Relaxed structures from a DFT study of gaseous SiH(OEt)3; name: triethoxysilane

They can include metastable forms and fragments. An ion may have rearranged or come apart. Learned potentials proposed many of the starting structures.

The neutral form of SiH(OEt)3 (6 C, 16 H, 3 O and 1 Si atoms, singlet), relaxed in ωB97X-D3(BJ):
26
pbc="F F F"
Si 0.446 0.533 1.014
H 0.886 0.876 2.383
C 0.059 -2.93 0.993
C -0.546 -1.821 1.84
O -0.717 -0.623 1.088
H -0.563 -3.116 0.104
H 0.126 -3.864 1.573
H 1.072 -2.657 0.659
H 0.085 -1.629 2.728
H -1.542 -2.118 2.209
C -2.385 1.589 -0.859
C -1.586 2.165 0.297
O -0.214 1.787 0.206
H -1.958 1.915 -1.82
H -2.369 0.489 -0.822
H -3.433 1.926 -0.811
H -2.015 1.834 1.26
H -1.62 3.267 0.283
C 2.287 0.87 -2.001
C 1.775 -0.285 -1.158
O 1.791 0.049 0.231
H 2.31 0.588 -3.066
H 3.306 1.149 -1.691
H 1.635 1.748 -1.882
H 0.754 -0.569 -1.472
H 2.414 -1.174 -1.286

The cation of SiH(OEt)3 (6 C, 16 H, 3 O and 1 Si atoms, charge +1, doublet), relaxed in ωB97X-D3(BJ):
26
pbc="F F F"
Si -0.132 0.196 0.491
H -0.179 0.502 1.923
C -0.394 -3.284 0.992
C -1.433 -2.189 0.864
O -0.941 -1.106 0.037
H -0.104 -3.665 0.001
H -0.806 -4.122 1.574
H 0.507 -2.92 1.514
H -1.721 -1.787 1.849
H -2.341 -2.554 0.363
C -2.3 2.365 0.155
C -1.275 2.229 -0.953
O -0.151 1.407 -0.548
H -2.73 1.385 0.427
H -1.862 2.83 1.052
H -3.133 3 -0.181
H -0.851 3.203 -1.233
H -1.709 1.767 -1.853
C 3.174 0.98 -0.771
C 2.231 -0.295 -0.912
O 1.55 -0.366 0.272
H 3.761 0.985 -1.701
H 3.83 0.869 0.101
H 2.548 1.877 -0.696
H 1.565 -0.137 -1.773
H 2.896 -1.171 -0.992
